Relaxed structures from a DFT study of the reaction Ga (adatom) + In (top layer) → Ga (top layer) + In (adatom) (an adatom's exchange into the top layer) on clean InN(10-10)

They can include metastable forms and reference structures, such as a clean host or a free molecule. Learned potentials proposed many of the starting structures, and made any amorphous part.

A slab (GaH16In48N48, net moment 0.9 μB), relaxed in r2SCAN+rVV10 with the first 48 atoms held:
113
Lattice="14.1508 0 0 0 11.4112 0 0 0 22.5" pbc="T T F"
H 0 5.147 6
H 3.538 5.147 6
H 7.075 5.147 6
H 10.613 5.147 6
H 0 10.852 6
H 3.538 10.852 6
H 7.075 10.852 6
H 10.613 10.852 6
H 0 2.487 6.701
H 3.538 2.487 6.701
H 7.075 2.487 6.701
H 10.613 2.487 6.701
H 0 8.193 6.701
H 3.538 8.193 6.701
H 7.075 8.193 6.701
H 10.613 8.193 6.701
In 0 0 7.658
In 3.538 0 7.658
In 7.075 0 7.658
In 10.613 0 7.658
N 0 2.165 7.658
N 3.538 2.165 7.658
N 7.075 2.165 7.658
N 10.613 2.165 7.658
In 0 5.706 7.658
In 3.538 5.706 7.658
In 7.075 5.706 7.658
In 10.613 5.706 7.658
N 0 7.87 7.658
N 3.538 7.87 7.658
N 7.075 7.87 7.658
N 10.613 7.87 7.658
In 1.769 2.853 8.68
In 5.307 2.853 8.68
In 8.844 2.853 8.68
In 12.382 2.853 8.68
N 1.769 5.018 8.68
N 5.307 5.018 8.68
N 8.844 5.018 8.68
N 12.382 5.018 8.68
In 1.769 8.558 8.68
In 5.307 8.558 8.68
In 8.844 8.558 8.68
In 12.382 8.558 8.68
N 1.769 10.723 8.68
N 5.307 10.723 8.68
N 8.844 10.723 8.68
N 12.382 10.723 8.68
N 1.774 2.121 10.711
N 5.305 2.131 10.698
N 8.842 2.135 10.713
N 12.379 2.128 10.714
In 1.76 5.66 10.735
In 5.291 5.659 10.727
In 8.866 5.66 10.728
In 12.385 5.653 10.741
N 1.769 7.845 10.71
N 5.289 7.837 10.7
N 8.861 7.838 10.701
N 12.383 7.838 10.708
In 5.276 11.371 10.71
In 8.873 11.372 10.713
In 1.776 11.352 10.758
In 12.377 11.359 10.755
In 0.004 2.841 11.715
In 3.539 2.847 11.698
In 10.613 2.842 11.723
In 7.068 2.887 11.664
N 7.081 5.028 11.735
In 7.075 8.506 11.666
In 14.149 8.547 11.714
In 3.532 8.552 11.711
In 10.622 8.555 11.708
N 7.073 10.667 11.671
N 0.001 4.998 11.774
N 3.528 5 11.757
N 10.616 4.998 11.779
N 0 10.704 11.79
N 3.564 10.714 11.839
N 10.592 10.714 11.827
In 7.051 0.019 13.642
N 0.032 2.119 13.809
N 3.677 2.149 13.821
N 10.562 2.116 13.823
N 6.952 2.167 13.78
N 0.007 7.82 13.804
N 3.554 7.81 13.805
N 7.061 7.807 13.767
N 10.605 7.84 13.803
In 3.548 5.636 13.875
In 7.06 5.64 13.854
In 0.007 5.654 13.894
In 10.613 5.666 13.891
In 0.006 11.376 13.905
In 3.597 11.406 13.96
In 10.572 11.379 13.95
Ga 5.308 3.018 14.309
In 5.311 8.688 14.536
In 8.825 8.677 14.542
In 1.831 2.983 14.574
In 8.777 3.017 14.566
In 12.38 2.979 14.575
In 1.775 8.702 14.577
In 12.391 8.7 14.586
N 5.313 4.801 14.66
N 1.783 5.01 14.825
N 8.827 5.041 14.821
N 12.38 5.008 14.82
N 1.805 10.735 14.835
N 12.364 10.732 14.846
N 5.451 10.727 14.929
N 8.685 10.742 14.898
In 7.063 11.08 16.67
